Relaxed structures from a DFT study of these cases:
- an O vacancy with added 2 H near the interface of amorphous Al2O3 on amorphous InGa3Zn2O8
- an O vacancy near the interface of amorphous Al2O3 on amorphous InGa3Zn2O8

They can include metastable forms and reference structures, such as a clean host or a free molecule. Learned potentials proposed many of the starting structures, and made any amorphous part.

A periodic cell (Al52Ga30H2In10O157Zn20, charge +1, net moment 1 μB), relaxed in HSE06:
271
Lattice="11 0 0 0 11 0 0 0 25.3497" pbc="T T T"
Ga 8.356 3.956 0.234
O 7.845 9.391 0.229
O 0.248 9.903 0.267
In 2.474 3.915 0.469
Zn 7.559 0.342 0.731
Zn 3.558 0.695 0.683
O 5.554 7.199 0.666
Ga 9.562 9.091 0.925
Ga 5.503 5.243 0.979
Ga 3.427 7.351 0.987
O 3.653 5.479 1.146
O 5.76 3.192 1.218
O 8.945 5.492 1.166
In 10.968 6.197 1.238
O 1.497 7.727 1.173
O 8.949 2.855 1.598
O 0.317 0.993 1.732
O 2.945 2.301 1.691
Zn 10.894 2.877 1.664
O 3.265 10.119 1.735
Zn 1.417 9.71 1.879
O 8.963 10.554 2.144
O 6.265 0.363 2.192
O 0.764 4.471 2.316
O 9.858 7.81 2.321
Ga 6.022 2.101 2.629
O 5.97 5.54 2.794
Zn 8.288 6.434 2.773
O 3.918 7.829 2.761
Ga 10.272 0.388 3.143
O 7.221 8.021 3.065
Zn 8.657 3.686 3.277
Ga 5.596 7.312 3.35
Ga 3.832 9.875 3.449
Ga 2.815 2.021 3.475
In 7.269 10.021 3.475
O 0.362 9.847 3.588
O 7.265 2.456 3.943
O 4.638 2.554 3.871
Zn 4.765 4.591 3.92
O 0.925 6.728 3.862
Ga 10.698 8.09 3.955
O 2.859 0.354 4.138
Ga 1.254 4.822 4.069
O 9.995 1.849 4.279
O 8.68 5.255 4.301
Zn 2.775 7.142 4.291
O 5.402 9.747 4.383
O 1.746 2.964 4.585
O 3.087 5.223 4.662
O 8.617 10.685 4.942
O 2.938 8.914 5.021
Zn 1.586 10.339 5.115
Ga 8.298 1.53 5.209
O 5.137 7.224 5.167
Ga 5.473 2.467 5.57
O 5.9 4.272 5.625
O 10.03 8.04 5.633
O 0.513 4.714 5.813
Zn 10.699 2.919 5.863
Ga 4.591 8.853 5.968
O 6.636 1.164 6.114
In 7.806 4.991 6.203
Zn 4.806 5.864 6.431
O 8.746 2.872 6.492
In 2.429 3.883 6.522
Zn 10.744 6.353 6.581
O 4.039 2.459 6.743
In 9.115 9.591 6.7
O 0.587 10.317 6.71
O 4.532 10.443 6.987
O 7.101 9.188 7.238
O 0.958 2.49 7.449
Ga 6.301 10.824 7.374
O 9.179 5.75 7.464
O 1.306 7.087 7.493
O 3.613 5.105 7.738
O 6.315 6.012 7.665
Zn 1.519 0.626 7.76
O 4.223 8.052 7.783
Ga 0.857 8.782 7.796
O 8.874 0.279 8.077
Ga 4.447 1.935 8.448
In 8.047 2.221 8.472
O 10.112 8.896 8.492
O 6.129 1.174 8.694
Zn 2.875 6.721 8.679
Ga 3.869 9.789 8.667
In 6.186 7.834 8.774
O 3.156 0.749 8.89
O 2.05 9.529 8.929
Ga 5.475 4.84 8.962
O 7.142 3.993 9.088
Ga 0.383 2.75 9.224
Zn 8.802 5.123 9.223
O 9.658 3.221 9.517
O 5.483 9.707 9.63
O 0.27 0.887 9.712
O 4.507 3.312 9.653
O 1.633 3.967 9.829
Ga 9.616 10.938 9.773
Ga 9.497 7.927 9.919
O 4.897 6.307 9.976
O 7.779 7.345 9.994
Zn 1.938 0.062 10.366
O 10.067 6.251 10.358
Zn 6.311 0.247 10.556
O 8.236 1.004 10.563
O 2.139 6.936 10.626
Ga 3.101 3.367 10.827
O 9.807 9.483 11
In 0.759 5.437 11.135
O 2.998 9.825 11.354
O 2.475 1.776 11.541
In 9.154 2.592 11.648
Zn 7.864 6.309 11.735
Ga 4.473 6.369 11.766
Ga 2.232 8.296 11.896
O 10.998 3.551 11.952
O 3.588 4.677 12.045
O 5.361 1.03 12.074
O 8.239 4.458 12.164
Zn 3.711 0.176 12.529
O 6.108 6.885 12.452
O 10.338 1.124 12.838
Ga 1.123 1.564 12.829
Ga 9.886 9.091 12.84
O 3.528 7.473 12.979
O 8.539 7.824 12.99
O 0.669 8.33 12.996
O 0.663 5.65 13.261
Ga 6.224 1.872 13.414
O 2.013 0.092 13.539
Ga 6.782 8.235 13.545
O 8.067 2.116 13.623
O 6.035 3.676 13.707
Al 0.097 4.058 13.651
Al 7.867 4.08 13.846
Zn 4.165 4.156 13.77
O 6.597 10.021 13.792
O 1.336 2.882 14.067
Al 0.753 7.053 14.26
O 9.761 10.031 14.418
Ga 9.491 0.953 14.572
O 9.608 4.035 14.581
Al 3.774 7.495 14.809
O 7.554 5.573 14.863
O 4.261 5.719 15.037
O 5.568 1.37 15.126
O 5.846 7.605 15.127
O 3.408 9.287 15.104
Al 2.059 10.482 15.161
O 2.136 6.78 15.265
O 10.394 7.302 15.319
Al 6.526 10.852 15.312
O 3.358 3.439 15.499
Al 5.922 5.799 15.662
Al 8.847 6.511 15.73
Al 1.529 2.516 15.835
O 8.124 0.373 15.899
O 10.62 1.899 15.88
Al 2.617 5.128 15.887
Al 10.014 9.013 15.913
O 2.371 0.966 16.049
O 0.93 4.278 16.14
O 8.341 8.224 16.107
O 0.728 9.675 16.061
Al 4.865 2.715 16.166
Al 9.961 3.572 16.354
O 5.899 4.14 16.509
O 5.796 9.822 16.514
Al 6.657 8.237 16.723
Al 4.133 9.366 16.732
O 8.229 2.891 16.883
O 9.152 5.192 16.908
O 4.167 7.661 17.043
O 6.824 6.358 17.244
Al 7.478 4.452 17.274
Al 8.092 1.242 17.444
O 2.763 5.313 17.629
O 4.412 1.987 17.666
O 2.986 10.208 17.651
O 1.666 2.525 17.808
Al 1.233 9.63 17.79
Al 2.804 1.038 17.92
O 10.294 9.106 18.141
O 10.439 3.464 18.198
Al 1.316 4.335 18.218
Al 2.991 6.983 18.156
O 1.529 7.964 18.241
O 6.648 0.692 18.308
O 9.471 0.823 18.468
Al 0.046 1.801 18.537
O 6.929 8.611 18.452
O 0.993 0.202 18.606
O 0.283 5.752 18.588
H 7.801 4.561 18.906
Al 9.669 5.042 18.869
Al 10.865 7.452 18.929
O 9.081 6.79 18.993
Al 7.361 6.986 18.958
Al 5.245 1.63 19.207
Al 9.553 10.264 19.347
Al 6.471 10.161 19.369
O 3.524 0.956 19.663
O 4.849 9.392 19.696
O 3.596 6.789 19.793
O 1.945 4.246 20.037
O 6.096 6.33 20.017
O 6.072 3.046 20.128
O 8.042 10.098 20.217
O 0.542 1.894 20.262
Al 1.043 0.155 20.491
O 5.855 0.565 20.598
O 9.776 4.735 20.63
Al 4.978 7.827 20.634
O 2.172 9.752 20.583
O 0.22 7.533 20.657
Al 3.832 10.484 20.668
Al 5.986 4.729 20.778
Al 2.937 5.511 20.801
O 10.501 10.337 20.793
H 7.971 7.491 21.102
Al 1.352 3.06 21.23
Al 6.653 1.898 21.49
O 4.322 4.612 21.47
Al 0.059 5.864 21.498
Al 1.774 8.176 21.54
O 6.364 8.515 21.593
O 1.819 6.283 21.895
O 3.662 8.218 21.875
Al 7.697 9.568 21.881
O 8.316 2.383 21.997
O 7.213 4.894 22.087
Al 8.932 4.258 22.156
O 1.08 0.39 22.281
O 2.699 2.463 22.283
O 0.421 4.015 22.357
O 3.997 10.965 22.457
Al 10.69 10.195 22.611
Al 4.127 3.383 22.738
O 9.8 6.058 22.732
O 7.167 0.098 22.838
O 5.662 2.511 22.837
O 9.169 9.092 22.752
Al 2.543 0.821 23.049
O 0.877 8.834 23.035
O 5.073 6.408 23.356
Al 8.491 1.357 23.463
Al 6.641 5.801 23.512
Al 4.272 7.921 23.479
Al 5.445 10.835 23.522
Al 9.3 7.495 23.551
O 10.004 0.498 23.871
O 9.297 3.823 23.953
Al 0.068 3.977 24.058
O 7.641 7.142 24.076
O 5.448 9.163 24.109
O 4.066 3.49 24.475
O 2.942 8.026 24.625
O 2.127 0.553 24.697
Al 5.738 2.607 24.794
Al 1.108 8.395 24.78
O 5.129 0.888 24.888
O 7.549 1.917 24.858
O 6.669 4.609 24.868
O 0.949 5.163 24.995
O 10.328 7.705 24.981
O 0.534 2.604 25.061
Al 6.626 8.234 25.076
Al 0.418 0.763 25.223

A periodic cell (Al52Ga30H2In10O157Zn20), relaxed in HSE06:
271
Lattice="11 0 0 0 11 0 0 0 25.3497" pbc="T T T"
Ga 8.367 3.963 0.247
O 7.843 9.378 0.247
O 0.258 9.914 0.275
In 2.484 3.903 0.462
Zn 7.539 0.323 0.709
Zn 3.588 0.674 0.657
O 5.578 7.201 0.687
Ga 9.571 9.092 0.924
Ga 5.513 5.235 0.971
Ga 3.446 7.351 0.97
O 3.664 5.477 1.129
O 5.777 3.171 1.206
O 8.969 5.496 1.181
In 10.99 6.204 1.227
O 1.516 7.735 1.166
O 8.948 2.861 1.613
O 0.324 1.005 1.742
O 2.971 2.284 1.676
Zn 10.891 2.887 1.671
O 3.277 10.115 1.729
Zn 1.428 9.71 1.882
O 8.971 10.552 2.145
O 6.264 0.347 2.186
O 0.786 4.472 2.305
O 9.874 7.812 2.321
Ga 6.029 2.086 2.623
O 5.973 5.519 2.789
Zn 8.316 6.426 2.792
O 3.927 7.822 2.751
Ga 10.278 0.386 3.145
O 7.239 8.002 3.088
Zn 8.648 3.674 3.299
Ga 5.606 7.295 3.332
Ga 3.842 9.865 3.443
Ga 2.824 2.008 3.458
In 7.279 10.008 3.468
O 0.372 9.846 3.589
O 7.265 2.429 3.949
O 4.645 2.539 3.865
Zn 4.774 4.575 3.922
O 0.938 6.722 3.853
Ga 10.712 8.086 3.955
O 2.865 0.344 4.13
Ga 1.265 4.814 4.062
O 9.994 1.839 4.289
O 8.67 5.239 4.324
Zn 2.789 7.134 4.284
O 5.411 9.739 4.376
O 1.758 2.955 4.565
O 3.095 5.213 4.659
O 8.621 10.665 4.947
O 2.946 8.908 5.011
O 5.132 7.21 5.15
Zn 1.598 10.335 5.12
Ga 8.297 1.506 5.221
Ga 5.476 2.445 5.568
O 5.895 4.252 5.626
O 10.027 8.014 5.624
O 0.514 4.698 5.799
Zn 10.68 2.918 5.875
Ga 4.602 8.84 5.961
O 6.633 1.141 6.118
In 7.79 4.974 6.234
Zn 4.789 5.861 6.422
O 8.741 2.845 6.505
In 2.428 3.857 6.512
Zn 10.738 6.33 6.585
O 4.037 2.438 6.734
In 9.109 9.563 6.703
O 0.571 10.29 6.696
O 4.534 10.429 6.977
O 7.091 9.165 7.229
O 0.951 2.477 7.444
Ga 6.301 10.804 7.389
O 9.188 5.708 7.479
O 1.323 7.059 7.465
O 3.609 5.081 7.73
O 6.299 6.008 7.652
Zn 1.477 0.598 7.775
O 4.215 8.035 7.772
Ga 0.851 8.747 7.78
O 8.86 0.248 8.089
Ga 4.435 1.916 8.443
In 8.043 2.205 8.496
O 10.107 8.827 8.462
O 6.119 1.162 8.698
Zn 2.861 6.69 8.701
Ga 3.856 9.773 8.651
In 6.171 7.817 8.778
O 3.146 0.725 8.869
Ga 5.444 4.824 8.945
O 2.035 9.515 8.905
O 7.12 3.985 9.038
Ga 0.374 2.745 9.22
Zn 8.777 5.122 9.255
O 9.653 3.213 9.534
O 4.485 3.292 9.647
O 5.478 9.702 9.61
O 0.265 0.872 9.687
O 1.61 3.954 9.847
Ga 9.6 10.944 9.793
Ga 9.488 7.906 9.918
O 4.853 6.291 9.956
O 7.773 7.302 9.969
Zn 1.94 0.047 10.359
O 10.055 6.237 10.383
Zn 6.297 0.244 10.562
O 8.226 1.014 10.564
O 2.093 6.909 10.629
Ga 3.079 3.341 10.831
O 9.8 9.474 10.977
In 0.726 5.406 11.2
O 2.977 9.785 11.334
O 2.461 1.731 11.512
In 9.181 2.592 11.681
Zn 7.847 6.306 11.764
Ga 4.447 6.358 11.76
Ga 2.186 8.27 11.9
O 10.992 3.569 12.04
O 3.582 4.654 12.037
O 5.344 0.989 12.086
O 8.183 4.426 12.118
O 6.079 6.91 12.408
Zn 3.714 0.103 12.539
O 10.338 1.067 12.806
Ga 1.12 1.491 12.813
Ga 9.861 9.097 12.834
O 8.489 7.865 12.95
O 3.503 7.47 12.963
O 0.627 8.315 13.005
O 0.684 5.651 13.312
O 2.021 0.025 13.538
Ga 6.226 1.785 13.454
O 8.066 2.06 13.606
Ga 6.739 8.243 13.559
O 6.025 3.605 13.712
Al 0.169 4.052 13.799
Zn 4.158 4.103 13.757
Al 7.856 4.064 13.817
O 6.572 10.036 13.828
O 1.394 2.791 14.019
Al 0.709 7.06 14.311
O 9.725 10.039 14.408
Ga 9.471 0.953 14.569
O 9.568 3.959 14.551
O 7.556 5.6 14.735
Al 3.793 7.501 14.785
O 4.226 5.697 14.988
O 5.769 7.608 15.077
O 3.436 9.283 15.136
O 5.567 1.317 15.17
Al 2.074 10.459 15.183
O 2.132 6.829 15.285
O 10.31 7.306 15.331
Al 6.53 10.788 15.391
O 3.35 3.423 15.495
Al 5.923 5.789 15.561
Al 1.542 2.521 15.795
Al 2.586 5.132 15.834
Al 8.712 6.55 15.81
O 8.121 0.376 15.935
O 10.608 1.899 15.878
O 0.885 4.296 15.869
Al 9.967 9.024 15.9
O 2.355 0.965 16.041
O 0.703 9.666 16.048
Al 4.868 2.708 16.156
O 8.292 8.295 16.153
Al 9.902 3.569 16.33
O 5.89 4.132 16.467
O 5.829 9.751 16.615
Al 4.148 9.334 16.783
O 8.198 2.924 16.91
O 9.15 5.19 16.892
Al 6.659 8.136 16.914
O 6.864 6.324 17.035
O 4.198 7.631 17.093
Al 7.432 4.521 17.301
Al 8.065 1.274 17.462
O 2.693 5.29 17.586
O 2.958 10.213 17.62
O 4.395 2.001 17.663
O 1.662 2.576 17.755
Al 1.21 9.639 17.778
Al 2.788 1.048 17.895
Al 2.97 6.955 18.131
O 10.469 3.503 18.163
O 1.529 7.969 18.227
O 10.311 9.148 18.176
O 6.63 0.722 18.339
Al 1.328 4.328 18.322
O 9.471 0.874 18.463
Al 0.043 1.826 18.49
O 0.994 0.234 18.578
O 0.306 5.753 18.64
O 6.968 8.588 18.624
Al 9.646 5.073 18.829
H 7.813 4.556 18.918
O 9.122 6.821 18.941
Al 10.875 7.472 18.924
Al 5.225 1.665 19.204
Al 9.563 10.329 19.35
Al 6.435 10.181 19.437
O 4.756 9.435 19.584
O 3.474 1.003 19.656
Al 7.659 7.369 19.718
O 3.611 6.751 19.756
O 6.07 3.07 20.143
O 1.988 4.228 20.07
O 0.55 1.927 20.222
O 6.168 6.431 20.152
O 8.054 10.228 20.224
Al 1.056 0.19 20.47
O 5.782 0.592 20.607
O 9.762 4.778 20.613
Al 4.931 7.883 20.566
O 2.17 9.781 20.587
Al 3.833 10.534 20.641
O 0.222 7.578 20.656
Al 6.023 4.774 20.787
Al 2.957 5.523 20.824
O 10.514 10.374 20.798
H 8.347 7.809 21.11
Al 1.353 3.044 21.25
Al 6.664 1.896 21.487
O 4.352 4.641 21.492
Al 0.038 5.902 21.459
Al 1.762 8.202 21.533
O 6.197 8.798 21.503
O 3.626 8.171 21.849
Al 7.75 9.49 21.822
O 1.792 6.273 21.878
O 8.336 2.386 21.997
O 7.254 4.888 22.102
Al 8.974 4.237 22.156
O 1.086 0.451 22.265
O 2.716 2.486 22.301
O 0.362 3.965 22.349
O 3.985 10.956 22.448
Al 10.707 10.241 22.614
Al 4.156 3.395 22.739
O 9.842 6.077 22.744
O 7.192 0.106 22.813
O 5.684 2.518 22.841
O 9.199 9.159 22.821
Al 2.556 0.832 23.048
O 0.896 8.874 23.037
O 5.117 6.432 23.373
Al 4.279 7.927 23.446
Al 8.489 1.334 23.452
Al 6.678 5.801 23.514
Al 9.332 7.524 23.537
Al 5.475 10.802 23.456
O 10.03 0.535 23.886
O 9.303 3.849 23.975
O 7.661 7.17 24.04
Al 0.071 3.989 24.061
O 5.451 9.152 24.105
O 4.09 3.484 24.478
O 2.956 8.025 24.609
O 2.131 0.558 24.694
O 5.151 0.853 24.849
Al 5.752 2.573 24.784
Al 1.123 8.412 24.776
O 7.563 1.91 24.857
O 6.693 4.632 24.885
O 0.974 5.172 24.982
O 10.347 7.713 24.984
O 0.554 2.624 25.078
Al 6.629 8.228 25.063
Al 0.425 0.779 25.23
